Relaxed structures from a DFT study of Fe on Zn's site at the prismatic stacking fault on (11-20) in ZnO (P63mc)

They can include metastable forms and reference structures, such as a clean host or a free molecule. Learned potentials proposed many of the starting structures, and made any amorphous part.

A guest at one site (FeO120Zn119, charge +1, net moment 5 μB), relaxed in r2SCAN:
240
Lattice="10.4233 0 0 0 11.2085 0 -2.6058 0 24.4823" pbc="T T T"
Zn -0.022 0.93 0.705
O 3.218 0.933 0.679
Zn 5.185 0.919 0.726
O 8.417 0.935 0.688
O 0.612 4.667 0.686
Zn 2.588 4.674 0.701
O 5.827 4.659 0.683
Zn 7.809 4.674 0.708
Zn -0.012 6.538 0.701
O 3.225 6.538 0.685
Zn 5.201 6.535 0.699
O 8.432 6.538 0.691
O 0.606 10.274 0.688
Zn 2.581 10.27 0.705
O 5.825 10.276 0.681
Zn 7.806 10.269 0.708
O 0.619 1.866 2.303
Zn 2.595 1.87 2.321
O 5.834 1.87 2.293
Zn 7.815 1.873 2.328
Zn -0.004 3.737 2.321
O 3.227 3.735 2.302
Zn 5.202 3.74 2.324
O 8.441 3.737 2.31
O 0.626 7.47 2.306
Zn 2.603 7.471 2.318
O 5.836 7.47 2.301
Zn 7.816 7.471 2.322
Zn -0.004 9.336 2.323
O 3.23 9.341 2.303
Zn 5.208 9.335 2.322
O 8.44 9.34 2.309
Zn 0.005 0.932 3.938
O 3.239 0.936 3.919
Zn 5.217 0.934 3.935
O 8.449 0.935 3.926
O 0.633 4.668 3.925
Zn 2.61 4.672 3.936
O 5.845 4.67 3.923
Zn 7.824 4.673 3.94
Zn 0.007 6.537 3.937
O 3.24 6.539 3.923
Zn 5.217 6.538 3.936
O 8.451 6.54 3.927
O 0.633 10.273 3.925
Zn 2.611 10.275 3.935
O 5.844 10.276 3.92
Zn 7.823 10.275 3.94
O 0.641 1.865 5.543
O 5.852 1.867 5.54
O 3.247 3.739 5.543
O 8.459 3.739 5.546
O 0.642 7.47 5.545
O 5.853 7.471 5.542
O 3.247 9.344 5.543
O 8.459 9.344 5.546
Zn 2.619 1.871 5.551
Zn 7.831 1.872 5.555
Zn 0.014 3.733 5.554
Zn 5.224 3.735 5.553
Zn 2.62 7.476 5.552
Zn 7.831 7.476 5.555
Zn 0.014 9.337 5.554
Zn 5.225 9.339 5.551
Zn 0.018 0.924 7.165
O 3.254 0.942 7.161
Zn 5.23 0.925 7.162
O 8.465 0.942 7.164
O 0.648 4.663 7.163
Zn 2.624 4.681 7.163
O 5.859 4.664 7.162
Zn 7.836 4.682 7.166
Zn 0.018 6.529 7.165
O 3.254 6.547 7.162
Zn 5.23 6.53 7.163
O 8.465 6.547 7.164
O 0.648 10.268 7.163
Zn 2.624 10.285 7.164
O 5.859 10.269 7.16
Zn 7.836 10.286 7.166
O 0.661 1.86 8.777
Zn 2.637 1.878 8.793
O 5.872 1.86 8.774
Zn 7.849 1.878 8.794
Zn 0.032 3.727 8.794
O 3.267 3.746 8.776
Zn 5.242 3.728 8.792
O 8.479 3.746 8.777
O 0.661 7.464 8.777
Zn 2.637 7.483 8.793
O 5.873 7.465 8.775
Zn 7.849 7.483 8.794
Zn 0.032 9.332 8.795
Zn 5.243 9.333 8.792
O 3.267 9.351 8.776
O 8.479 9.35 8.777
Zn 0.05 0.968 10.379
O 3.291 0.995 10.387
Zn 5.261 0.969 10.376
O 8.503 0.995 10.387
O 0.685 4.611 10.387
Zn 2.656 4.638 10.377
O 5.897 4.612 10.385
Zn 7.867 4.638 10.378
Zn 0.05 6.572 10.378
O 3.291 6.599 10.386
Zn 5.261 6.573 10.376
O 8.503 6.598 10.387
O 0.686 10.216 10.387
Zn 2.656 10.243 10.378
O 5.897 10.217 10.384
Zn 7.867 10.243 10.378
O 5.894 0.993 12.25
O 5.895 6.598 12.25
O 0.683 0.993 12.253
Zn 2.653 0.97 12.254
Zn 7.865 0.969 12.253
Zn 0.047 4.636 12.254
O 3.289 4.613 12.251
Zn 5.259 4.637 12.251
O 8.5 4.612 12.251
O 0.683 6.597 12.252
Zn 2.653 6.574 12.253
Zn 7.865 6.574 12.253
Zn 0.047 10.24 12.254
O 3.289 10.218 12.253
Zn 5.259 10.241 12.251
O 8.5 10.217 12.251
Zn 0.023 1.877 13.839
Zn 5.235 1.878 13.834
Zn 2.628 3.729 13.835
Zn 7.841 3.728 13.836
Zn 0.023 7.481 13.838
Zn 5.235 7.482 13.834
Zn 2.629 9.333 13.837
Zn 7.841 9.332 13.836
O 3.258 1.861 13.864
O 8.47 1.86 13.862
O 0.653 3.744 13.863
O 5.864 3.745 13.858
O 3.259 7.466 13.862
O 8.471 7.464 13.861
O 0.653 9.35 13.863
O 5.865 9.35 13.859
O 0.635 0.942 15.48
Zn 2.61 0.925 15.466
O 5.844 0.941 15.473
Zn 7.821 0.923 15.465
Zn 0.004 4.682 15.467
O 3.241 4.663 15.475
Zn 5.217 4.682 15.462
O 8.452 4.662 15.474
O 0.636 6.546 15.476
Zn 2.611 6.529 15.466
O 5.847 6.546 15.472
Zn 7.823 6.528 15.465
Zn 0.004 10.284 15.467
O 3.24 10.269 15.479
Zn 5.216 10.284 15.462
O 8.452 10.267 15.475
Zn -0.01 1.873 17.078
O 3.228 1.867 17.104
Zn 5.209 1.876 17.07
O 8.437 1.863 17.095
O 0.621 3.738 17.095
Zn 2.597 3.737 17.074
O 5.835 3.74 17.088
Zn 7.814 3.734 17.078
Zn -0.003 7.474 17.081
O 3.231 7.467 17.096
Zn 5.21 7.474 17.076
O 8.443 7.468 17.092
O 0.625 9.344 17.095
Zn 2.602 9.332 17.076
O 5.835 9.343 17.088
Zn 7.814 9.333 17.076
O 0.612 0.934 18.719
Zn 2.579 0.918 18.673
O 5.811 0.937 18.71
Zn 7.795 0.929 18.694
Zn -0.018 4.675 18.698
O 3.221 4.658 18.715
Zn 5.203 4.675 18.69
O 8.429 4.666 18.712
O 0.619 6.539 18.714
Zn 2.595 6.533 18.699
O 5.826 6.539 18.707
Zn 7.806 6.537 18.698
Zn -0.025 10.272 18.694
O 3.219 10.275 18.717
Zn 5.2 10.27 18.69
O 8.423 10.273 18.711
O -2.007 1.861 20.332
Zn -0.047 1.881 20.298
Zn 5.212 1.873 20.31
O 0.606 3.728 20.33
O 5.806 3.732 20.323
Zn 7.79 3.74 20.318
Zn 2.574 3.76 20.317
O -2 7.474 20.325
Zn -0.024 7.47 20.319
O 3.215 7.474 20.332
Zn 5.198 7.465 20.318
O 0.607 9.348 20.33
Zn 2.575 9.319 20.296
O 5.806 9.343 20.327
Zn 7.791 9.335 20.315
O 3.182 1.831 20.383
O 0.673 0.934 21.94
Fe 2.576 0.93 21.94
O 5.787 0.934 21.94
Zn 7.772 0.932 21.941
O -2.008 4.665 21.941
Zn -0.033 4.676 21.941
O 3.211 4.658 21.94
Zn 5.194 4.675 21.94
O 0.605 6.538 21.941
Zn 2.58 6.532 21.94
O 5.818 6.537 21.94
Zn 7.797 6.539 21.941
Zn -0.048 10.249 21.94
O -2.008 10.281 21.941
O 3.18 10.338 21.94
Zn 5.209 10.263 21.94
O 3.182 1.832 23.497
O -2.007 1.862 23.549
O 3.215 7.475 23.548
Zn -0.047 1.881 23.583
Zn 5.212 1.872 23.571
O 0.606 3.728 23.55
O 5.806 3.731 23.557
Zn 7.79 3.74 23.563
Zn 2.574 3.76 23.564
O -2 7.475 23.555
Zn -0.024 7.47 23.562
Zn 5.198 7.465 23.563
O 0.607 9.348 23.551
Zn 2.575 9.319 23.585
O 5.806 9.342 23.553
Zn 7.791 9.336 23.566

A guest at one site (FeO120Zn119, charge +1, net moment 5 μB), relaxed in r2SCAN:
240
Lattice="10.4233 0 0 0 11.2085 0 -2.6058 0 24.4823" pbc="T T T"
Zn 0.019 0.935 0.694
O 3.252 0.934 0.696
Zn 5.23 0.935 0.691
O 8.464 0.934 0.695
O 0.646 4.671 0.695
Zn 2.625 4.669 0.692
O 5.858 4.672 0.693
Zn 7.837 4.67 0.693
Zn 0.019 6.539 0.693
O 3.252 6.538 0.693
Zn 5.23 6.539 0.691
O 8.464 6.538 0.695
O 0.646 10.276 0.696
Zn 2.624 10.274 0.692
O 5.858 10.276 0.693
Zn 7.836 10.275 0.693
O 0.644 1.868 2.316
Zn 2.623 1.868 2.31
O 5.856 1.869 2.312
Zn 7.834 1.869 2.309
Zn 0.017 3.737 2.309
O 3.25 3.735 2.314
Zn 5.228 3.737 2.306
O 8.462 3.736 2.313
O 0.644 7.473 2.314
Zn 2.622 7.472 2.307
O 5.856 7.474 2.311
Zn 7.834 7.473 2.308
Zn 0.017 9.341 2.309
O 3.25 9.34 2.314
Zn 5.228 9.341 2.306
O 8.462 9.341 2.314
Zn 0.012 0.934 3.926
O 3.245 0.935 3.938
Zn 5.224 0.934 3.921
O 8.457 0.936 3.935
O 0.641 4.67 3.934
Zn 2.619 4.671 3.923
O 5.852 4.67 3.93
Zn 7.831 4.672 3.923
Zn 0.013 6.538 3.924
O 3.246 6.539 3.932
Zn 5.225 6.538 3.921
O 8.458 6.54 3.932
O 0.639 10.274 3.936
Zn 2.617 10.276 3.922
O 5.851 10.275 3.931
Zn 7.83 10.277 3.923
Zn 2.613 1.872 5.544
Zn 7.823 1.874 5.54
Zn 0.007 3.734 5.541
Zn 5.219 3.735 5.537
Zn 2.612 7.476 5.537
O 5.846 7.472 5.549
Zn 7.825 7.476 5.539
Zn 0.005 9.337 5.541
Zn 5.218 9.337 5.535
O 0.635 1.865 5.558
O 5.844 1.866 5.552
O 3.24 3.738 5.553
O 8.453 3.74 5.551
O 0.634 7.471 5.553
O 3.239 9.345 5.554
O 8.451 9.346 5.553
Zn 5.208 0.924 7.146
Zn 2.605 4.686 7.149
Zn 5.213 6.529 7.148
Zn 2.595 10.285 7.145
Zn 7.813 10.287 7.149
Zn -0.008 0.926 7.153
O 3.23 0.941 7.188
O 8.441 0.944 7.174
O 0.63 4.66 7.172
O 5.843 4.665 7.164
Zn 7.819 4.684 7.151
Zn 0 6.526 7.154
O 3.236 6.55 7.168
O 8.448 6.549 7.168
O 0.622 10.268 7.178
O 5.836 10.269 7.168
O 0.632 1.851 8.795
Zn 2.598 1.901 8.771
O 5.829 1.861 8.781
Zn 7.811 1.886 8.781
Zn -0.001 3.729 8.788
O 3.239 3.748 8.781
Zn 5.217 3.741 8.78
O 8.448 3.744 8.78
O 0.632 7.468 8.783
Zn 2.607 7.474 8.782
O 5.841 7.465 8.779
Zn 7.819 7.477 8.785
Zn -0.017 9.322 8.777
Zn 5.216 9.324 8.772
O 3.235 9.358 8.788
O 8.434 9.356 8.789
Zn -0.021 0.941 10.356
Zn 5.244 0.986 10.373
O 8.451 0.996 10.395
O 0.652 4.607 10.389
O 5.863 4.61 10.386
Zn 7.833 4.641 10.373
Zn 2.619 4.65 10.368
Zn 0.013 6.566 10.372
O 3.257 6.609 10.39
Zn 5.229 6.57 10.373
O 8.468 6.601 10.388
O 0.64 10.214 10.397
Zn 2.598 10.214 10.354
O 5.817 10.226 10.391
Zn 7.8 10.24 10.372
O 3.225 1.051 10.451
Fe 2.605 0.935 12.244
O 3.257 4.599 12.242
O 8.464 4.608 12.248
O 0.646 6.603 12.248
O 5.859 6.601 12.247
Zn -0.03 10.174 12.239
O 8.44 10.215 12.246
O 0.719 0.993 12.25
O 5.832 0.996 12.251
Zn 7.809 0.97 12.259
Zn 0.007 4.644 12.254
Zn 5.23 4.642 12.252
Zn 2.614 6.563 12.254
Zn 7.83 6.571 12.254
Zn 5.243 10.241 12.263
O 3.206 10.295 12.277
O 3.21 1.827 13.792
O 8.443 1.853 13.847
O 0.628 3.734 13.847
Zn 7.813 3.733 13.845
Zn 2.596 3.75 13.842
O 3.23 7.47 13.845
Zn 5.211 7.469 13.847
O 0.617 9.353 13.846
Zn -0.02 1.883 13.862
Zn 5.225 1.891 13.86
O 5.832 3.746 13.856
Zn -0.011 7.47 13.85
O 8.438 7.466 13.855
Zn 2.585 9.311 13.884
Zn 7.799 9.323 13.855
O 5.814 9.352 13.853
O 0.622 0.939 15.455
Zn 2.588 0.917 15.5
O 5.821 0.945 15.464
Zn 7.802 0.923 15.483
Zn -0.01 4.68 15.478
O 3.228 4.652 15.458
Zn 5.208 4.684 15.487
O 8.439 4.659 15.464
O 0.626 6.542 15.463
Zn 2.6 6.524 15.478
O 5.832 6.548 15.468
Zn 7.809 6.525 15.482
Zn -0.023 10.281 15.482
O 3.224 10.273 15.465
Zn 5.202 10.284 15.492
O 8.427 10.267 15.463
Zn -0.005 1.872 17.095
O 3.233 1.869 17.07
Zn 5.214 1.877 17.103
O 8.442 1.863 17.078
O 0.626 3.737 17.078
Zn 2.602 3.739 17.098
O 5.84 3.741 17.084
Zn 7.819 3.734 17.096
Zn 0 7.473 17.093
O 3.233 7.468 17.076
Zn 5.212 7.475 17.099
O 8.446 7.468 17.081
O 0.626 9.344 17.075
Zn 2.603 9.333 17.101
O 5.838 9.344 17.085
Zn 7.817 9.333 17.099
O 0.635 0.935 18.695
Zn 2.613 0.935 18.711
O 5.845 0.935 18.702
Zn 7.824 0.932 18.713
O -1.971 4.669 18.701
Zn 0.006 4.672 18.711
O 3.241 4.67 18.699
Zn 5.22 4.674 18.716
O 0.635 6.539 18.699
Zn 2.613 6.538 18.712
O 5.846 6.54 18.703
Zn 7.825 6.537 18.713
O -1.972 10.273 18.701
Zn 0.006 10.275 18.711
O 3.239 10.276 18.698
Zn 5.218 10.276 18.717
O -1.965 1.868 20.319
Zn 0.013 1.868 20.326
O 3.246 1.87 20.315
Zn 5.225 1.869 20.331
O 0.64 3.736 20.317
Zn 2.618 3.738 20.328
O 5.852 3.736 20.321
Zn 7.831 3.736 20.329
O -1.965 7.473 20.32
Zn 0.013 7.472 20.327
O 3.246 7.474 20.317
Zn 5.225 7.473 20.33
O 0.64 9.341 20.317
Zn 2.618 9.342 20.328
O 5.852 9.341 20.321
Zn 7.831 9.34 20.33
O 0.644 0.934 21.937
Zn 2.623 0.936 21.942
O 5.856 0.934 21.94
Zn 7.835 0.935 21.945
O -1.961 4.671 21.939
Zn 0.017 4.67 21.943
O 3.25 4.672 21.937
Zn 5.229 4.671 21.945
O 0.644 6.538 21.937
Zn 2.623 6.54 21.942
O 5.856 6.538 21.94
Zn 7.835 6.539 21.945
O -1.961 10.275 21.939
Zn 0.017 10.274 21.943
O 3.25 10.277 21.937
Zn 5.229 10.275 21.946
O -1.959 1.869 23.559
Zn 0.019 1.867 23.559
O 3.252 1.87 23.556
Zn 5.231 1.868 23.561
O 0.646 3.735 23.557
Zn 2.624 3.738 23.558
O 5.858 3.736 23.558
Zn 7.837 3.737 23.56
O -1.959 7.474 23.558
Zn 0.019 7.472 23.558
O 3.252 7.474 23.556
Zn 5.231 7.473 23.56
O 0.646 9.34 23.557
Zn 2.625 9.342 23.558
O 5.858 9.34 23.559
Zn 7.837 9.341 23.56

A guest at one site (FeO120Zn119, charge +1, net moment 5 μB), relaxed in r2SCAN:
240
Lattice="10.4233 0 0 0 11.2085 0 -2.6058 0 24.4823" pbc="T T T"
Zn 0.021 0.934 0.695
O 3.254 0.933 0.691
Zn 5.232 0.935 0.693
O 8.466 0.933 0.693
O 0.648 4.671 0.693
Zn 2.627 4.669 0.694
O 5.86 4.671 0.69
Zn 7.838 4.67 0.696
Zn 0.021 6.539 0.696
O 3.254 6.538 0.692
Zn 5.232 6.539 0.694
O 8.466 6.538 0.694
O 0.648 10.275 0.694
Zn 2.627 10.273 0.695
O 5.86 10.275 0.692
Zn 7.838 10.274 0.696
O 0.648 1.868 2.313
Zn 2.627 1.867 2.31
O 5.86 1.868 2.31
Zn 7.838 1.868 2.311
Zn 0.021 3.736 2.311
O 3.254 3.735 2.311
Zn 5.233 3.736 2.308
O 8.466 3.735 2.312
O 0.648 7.472 2.314
Zn 2.627 7.471 2.311
O 5.86 7.472 2.311
Zn 7.839 7.472 2.311
Zn 0.021 9.34 2.312
O 3.254 9.339 2.312
Zn 5.232 9.34 2.309
O 8.466 9.339 2.313
Zn 0.019 0.932 3.926
O 3.252 0.932 3.931
Zn 5.23 0.932 3.923
O 8.464 0.934 3.931
O 0.646 4.668 3.933
Zn 2.624 4.669 3.925
O 5.858 4.668 3.93
Zn 7.836 4.67 3.926
Zn 0.019 6.536 3.927
O 3.252 6.537 3.933
Zn 5.23 6.536 3.924
O 8.464 6.538 3.932
O 0.646 10.272 3.933
Zn 2.625 10.273 3.927
O 5.858 10.272 3.93
Zn 7.837 10.274 3.926
Zn 2.62 1.867 5.541
O 5.854 1.864 5.548
Zn 7.832 1.87 5.541
Zn 0.014 3.731 5.543
Zn 5.227 3.731 5.539
Zn 2.62 7.472 5.544
O 5.854 7.467 5.55
Zn 7.832 7.474 5.542
Zn 0.015 9.336 5.544
Zn 5.227 9.335 5.54
O 0.642 1.864 5.551
O 3.248 3.736 5.552
O 8.459 3.738 5.552
O 0.642 7.467 5.554
O 3.248 9.34 5.553
O 8.46 9.341 5.551
Zn 5.219 0.92 7.149
Zn 5.218 6.526 7.149
Zn 0.008 0.92 7.152
O 3.242 0.937 7.17
O 8.455 0.939 7.167
O 0.635 4.661 7.173
Zn 2.611 4.676 7.151
O 5.847 4.661 7.168
Zn 7.824 4.68 7.152
Zn 0.006 6.527 7.156
O 3.241 6.542 7.176
O 8.454 6.545 7.171
O 0.638 10.263 7.173
Zn 2.614 10.279 7.156
O 5.849 10.264 7.168
Zn 7.826 10.283 7.154
O 0.638 1.858 8.78
Zn 2.612 1.875 8.78
O 5.851 1.857 8.776
Zn 7.827 1.875 8.78
Zn 0.003 3.721 8.783
O 3.243 3.744 8.787
Zn 5.219 3.719 8.775
O 8.452 3.746 8.783
O 0.641 7.46 8.79
Zn 2.616 7.478 8.787
O 5.846 7.462 8.78
Zn 7.825 7.483 8.782
Zn 0.011 9.331 8.789
O 3.246 9.341 8.789
Zn 5.224 9.333 8.783
O 8.458 9.347 8.784
Zn 0.013 0.966 10.368
O 3.262 1.002 10.39
Zn 5.232 0.964 10.364
O 8.468 0.999 10.39
O 0.651 4.601 10.398
O 5.85 4.602 10.392
Zn 7.827 4.633 10.37
Zn 2.606 4.652 10.352
Zn 0.003 6.568 10.368
O 3.258 6.574 10.404
Zn 5.24 6.571 10.366
O 8.459 6.59 10.391
O 0.657 10.219 10.394
Zn 2.627 10.249 10.368
O 5.865 10.215 10.39
Zn 7.838 10.244 10.372
Zn 2.609 0.956 12.24
O 5.848 1 12.25
Zn 7.823 0.97 12.248
Zn -0.018 4.647 12.245
Zn 5.245 4.639 12.246
Zn 2.595 6.632 12.232
Zn 0.009 10.243 12.25
Zn 5.228 10.238 12.249
O 0.65 1.012 12.253
O 3.224 4.576 12.298
O 8.456 4.603 12.258
O 0.636 6.59 12.255
O 5.846 6.588 12.252
Zn 7.822 6.579 12.251
O 3.253 10.232 12.259
O 8.464 10.223 12.253
Zn -0.034 1.855 13.842
Zn 5.225 1.864 13.845
Fe 2.595 3.731 13.838
Zn 7.786 3.727 13.846
Zn -0.022 7.493 13.842
O 3.225 7.46 13.847
Zn 5.207 7.489 13.841
Zn 2.595 9.337 13.843
Zn 7.81 9.338 13.842
O 3.199 1.926 13.855
O 8.431 1.868 13.858
O 0.688 3.749 13.852
O 5.802 3.746 13.859
O 8.429 7.463 13.855
O 0.621 9.353 13.854
O 5.831 9.351 13.855
O 3.191 4.634 15.406
Zn 2.579 0.909 15.5
O 5.813 0.945 15.467
Zn 7.795 0.921 15.482
O 0.613 0.953 15.462
Zn -0.042 4.696 15.497
Zn 5.215 4.689 15.487
O 8.423 4.66 15.461
O 0.612 6.541 15.459
O 5.811 6.546 15.467
Zn 7.793 6.535 15.477
Zn 2.578 6.557 15.472
Zn -0.02 10.286 15.476
O 3.221 10.275 15.461
Zn 5.201 10.279 15.478
O 8.429 10.271 15.468
Zn -0.021 1.871 17.098
O 3.223 1.872 17.075
Zn 5.205 1.869 17.103
O 8.428 1.868 17.081
O 0.617 3.742 17.071
Zn 2.585 3.724 17.115
O 5.816 3.744 17.081
Zn 7.8 3.732 17.099
Zn -0.014 7.482 17.093
O 3.224 7.461 17.072
Zn 5.206 7.482 17.101
O 8.433 7.468 17.078
O 0.622 9.345 17.076
Zn 2.598 9.337 17.093
O 5.83 9.346 17.083
Zn 7.81 9.338 17.095
O 0.627 0.938 18.695
Zn 2.604 0.931 18.715
O 5.837 0.937 18.703
Zn 7.816 0.931 18.717
O -1.984 4.669 18.697
Zn -0.007 4.675 18.714
O 3.231 4.675 18.685
Zn 5.212 4.678 18.722
O 0.623 6.541 18.694
Zn 2.599 6.544 18.715
O 5.837 6.542 18.702
Zn 7.816 6.54 18.714
O -1.978 10.274 18.7
Zn 0 10.276 18.711
O 3.233 10.274 18.695
Zn 5.212 10.276 18.716
O -1.971 1.87 20.318
Zn 0.007 1.869 20.329
O 3.24 1.872 20.313
Zn 5.219 1.869 20.334
O 0.635 3.738 20.312
Zn 2.612 3.739 20.327
O 5.845 3.738 20.319
Zn 7.824 3.736 20.331
O -1.971 7.473 20.318
Zn 0.006 7.475 20.329
O 3.24 7.474 20.315
Zn 5.219 7.476 20.334
O 0.635 9.342 20.316
Zn 2.613 9.343 20.329
O 5.847 9.342 20.32
Zn 7.825 9.341 20.331
O 0.642 0.935 21.935
Zn 2.62 0.937 21.944
O 5.853 0.935 21.938
Zn 7.832 0.935 21.947
O -1.965 4.671 21.936
Zn 0.014 4.671 21.944
O 3.247 4.673 21.932
Zn 5.226 4.672 21.949
O 0.641 6.539 21.935
Zn 2.619 6.541 21.945
O 5.853 6.539 21.938
Zn 7.831 6.539 21.947
O -1.964 10.276 21.938
Zn 0.014 10.275 21.945
O 3.247 10.277 21.935
Zn 5.226 10.276 21.948
O -1.96 1.869 23.557
Zn 0.018 1.868 23.561
O 3.252 1.87 23.554
Zn 5.23 1.869 23.563
O 0.646 3.736 23.553
Zn 2.624 3.738 23.559
O 5.858 3.736 23.556
Zn 7.836 3.737 23.562
O -1.96 7.473 23.557
Zn 0.018 7.472 23.561
O 3.251 7.474 23.555
Zn 5.23 7.473 23.564
O 0.646 9.34 23.555
Zn 2.624 9.342 23.56
O 5.858 9.34 23.557
Zn 7.836 9.341 23.563

A guest at one site (FeO120Zn119, charge +1, net moment 5 μB), relaxed in r2SCAN:
240
Lattice="10.4233 0 0 0 11.2085 0 -2.6058 0 24.4823" pbc="T T T"
Zn 0.015 0.935 0.697
O 3.248 0.934 0.689
Zn 5.226 0.936 0.695
O 8.46 0.934 0.692
O 0.642 4.671 0.692
Zn 2.621 4.67 0.696
O 5.854 4.672 0.69
Zn 7.833 4.671 0.699
Zn 0.015 6.539 0.698
O 3.248 6.538 0.69
Zn 5.227 6.54 0.696
O 8.46 6.538 0.692
O 0.643 10.275 0.692
Zn 2.621 10.274 0.696
O 5.854 10.276 0.689
Zn 7.833 10.274 0.698
O 0.645 1.869 2.311
Zn 2.623 1.868 2.311
O 5.856 1.869 2.308
Zn 7.835 1.868 2.314
Zn 0.017 3.737 2.313
O 3.25 3.736 2.309
Zn 5.229 3.737 2.312
O 8.462 3.736 2.311
O 0.645 7.473 2.311
Zn 2.623 7.472 2.312
O 5.856 7.474 2.309
Zn 7.835 7.473 2.314
Zn 0.017 9.341 2.313
O 3.25 9.34 2.31
Zn 5.229 9.342 2.311
O 8.462 9.34 2.311
Zn 0.018 0.934 3.929
O 3.25 0.935 3.929
Zn 5.229 0.934 3.925
O 8.463 0.935 3.93
O 0.645 4.67 3.93
Zn 2.623 4.671 3.927
O 5.857 4.67 3.928
Zn 7.835 4.671 3.928
Zn 0.018 6.538 3.929
O 3.251 6.539 3.93
Zn 5.229 6.538 3.926
O 8.463 6.539 3.93
O 0.645 10.274 3.931
Zn 2.623 10.275 3.927
O 5.857 10.275 3.928
Zn 7.835 10.276 3.928
Zn 2.622 1.871 5.544
O 5.855 1.866 5.547
Zn 7.834 1.871 5.544
Zn 0.017 3.734 5.545
O 3.25 3.738 5.548
Zn 5.228 3.734 5.542
O 8.462 3.739 5.549
Zn 2.622 7.475 5.544
O 5.856 7.471 5.548
Zn 7.834 7.476 5.544
Zn 0.017 9.338 5.545
O 3.25 9.343 5.55
Zn 5.228 9.338 5.542
O 8.462 9.343 5.55
O 0.644 1.866 5.551
O 0.644 7.47 5.551
Zn 0.012 0.924 7.156
O 3.247 0.94 7.169
Zn 5.223 0.924 7.151
O 8.459 0.941 7.169
O 0.642 4.664 7.169
Zn 2.618 4.682 7.153
O 5.854 4.664 7.165
Zn 7.83 4.682 7.154
Zn 0.013 6.529 7.157
O 3.248 6.547 7.169
Zn 5.224 6.529 7.153
O 8.46 6.547 7.168
O 0.642 10.267 7.17
Zn 2.617 10.283 7.155
O 5.853 10.268 7.166
Zn 7.83 10.285 7.155
O 0.646 1.859 8.784
Zn 2.621 1.881 8.782
O 5.858 1.86 8.776
Zn 7.835 1.88 8.784
Zn 0.017 3.728 8.786
O 3.253 3.745 8.778
Zn 5.23 3.728 8.781
O 8.465 3.746 8.779
O 0.649 7.465 8.784
Zn 2.625 7.48 8.788
O 5.86 7.465 8.779
Zn 7.837 7.482 8.786
Zn 0.018 9.331 8.787
O 3.253 9.349 8.784
Zn 5.23 9.33 8.781
O 8.465 9.351 8.782
Zn 0.023 0.966 10.371
O 3.267 1.004 10.395
Zn 5.239 0.969 10.362
O 8.477 0.998 10.393
O 0.663 4.608 10.393
Zn 2.632 4.636 10.366
O 5.877 4.609 10.385
Zn 7.848 4.639 10.369
Zn 0.03 6.569 10.372
O 3.271 6.592 10.393
Zn 5.243 6.569 10.366
O 8.483 6.598 10.391
O 0.664 10.218 10.394
Zn 2.634 10.246 10.367
O 5.872 10.219 10.387
Zn 7.844 10.244 10.368
Zn 2.613 0.964 12.236
Zn 7.827 0.969 12.247
Zn 5.238 4.636 12.241
Zn 2.63 6.566 12.249
O 5.867 6.596 12.25
Zn 7.838 6.573 12.248
Zn 0.007 10.234 12.245
Zn 5.233 10.236 12.241
O 0.655 0.993 12.264
O 5.852 0.996 12.253
Zn 0.016 4.64 12.25
O 3.265 4.591 12.251
O 8.472 4.607 12.254
O 0.661 6.596 12.256
O 3.26 10.231 12.261
O 8.464 10.219 12.254
Zn -0.032 1.894 13.816
Zn 5.226 1.885 13.832
Zn 7.807 3.734 13.839
Zn 2.591 3.755 13.837
Zn -0.007 7.478 13.837
Zn 5.214 7.473 13.836
Zn 2.59 9.311 13.81
Zn 7.806 9.327 13.834
O 3.202 1.827 13.917
O 8.434 1.855 13.866
O 0.625 3.74 13.865
O 5.826 3.743 13.859
O 3.233 7.466 13.862
O 8.442 7.466 13.858
O 0.625 9.357 13.862
O 5.824 9.351 13.859
O 0.682 0.941 15.469
Fe 2.582 0.923 15.473
O 5.795 0.943 15.469
Zn 7.778 0.922 15.473
Zn -0.027 4.689 15.474
O 3.22 4.653 15.47
Zn 5.2 4.688 15.474
O 8.424 4.66 15.471
O 0.613 6.548 15.47
Zn 2.586 6.525 15.472
O 5.826 6.547 15.47
Zn 7.803 6.53 15.473
Zn -0.042 10.261 15.471
O 3.188 10.333 15.468
Zn 5.215 10.274 15.471
O 8.423 10.274 15.469
O 3.189 1.83 17.026
Zn -0.04 1.885 17.111
Zn 5.218 1.877 17.1
O 8.423 1.859 17.076
O 0.613 3.732 17.078
O 5.812 3.736 17.085
Zn 7.797 3.737 17.092
Zn 2.581 3.759 17.093
Zn -0.018 7.475 17.091
O 3.221 7.474 17.075
Zn 5.203 7.47 17.093
O 8.43 7.472 17.083
Zn 2.581 9.318 17.112
O 5.812 9.347 17.08
Zn 7.796 9.333 17.094
O 0.613 9.353 17.077
O 0.616 0.936 18.69
Zn 2.584 0.919 18.737
O 5.816 0.938 18.699
Zn 7.8 0.93 18.716
O -1.989 4.666 18.698
Zn -0.013 4.676 18.712
O 3.226 4.659 18.695
Zn 5.207 4.676 18.72
O 0.623 6.54 18.696
Zn 2.6 6.535 18.71
O 5.83 6.541 18.702
Zn 7.81 6.537 18.712
Zn -0.021 10.272 18.715
O 3.223 10.276 18.692
Zn 5.205 10.272 18.719
O 8.428 10.274 18.699
O -1.984 1.866 20.314
Zn -0.008 1.87 20.331
O 3.23 1.871 20.305
Zn 5.212 1.873 20.339
O 0.623 3.736 20.313
Zn 2.599 3.741 20.335
O 5.837 3.738 20.321
Zn 7.816 3.737 20.332
O -1.978 7.471 20.317
Zn -0.001 7.472 20.329
O 3.233 7.471 20.312
Zn 5.212 7.472 20.334
O 0.627 9.342 20.313
Zn 2.604 9.336 20.332
O 5.837 9.341 20.319
Zn 7.816 9.337 20.334
O 0.633 0.934 21.93
Zn 2.611 0.936 21.947
O 5.843 0.934 21.937
Zn 7.822 0.933 21.949
O -1.973 4.67 21.937
Zn 0.004 4.671 21.947
O 3.239 4.671 21.935
O 0.634 6.538 21.934
Zn 2.611 6.54 21.947
O 5.845 6.539 21.938
Zn 7.824 6.539 21.948
O -1.973 10.275 21.936
Zn 0.005 10.274 21.946
O 3.238 10.277 21.931
Zn 5.218 4.673 21.952
Zn 5.217 10.274 21.95
O 3.244 1.87 23.55
O -1.967 1.868 23.554
Zn 0.011 1.868 23.561
Zn 5.223 1.869 23.566
O 0.638 3.735 23.552
Zn 2.616 3.738 23.564
O 5.85 3.736 23.556
Zn 7.829 3.737 23.565
O -1.967 7.473 23.555
Zn 0.011 7.472 23.563
O 3.244 7.475 23.553
Zn 5.223 7.473 23.566
O 0.639 9.341 23.552
Zn 2.617 9.342 23.562
O 5.85 9.341 23.556
Zn 7.829 9.341 23.565
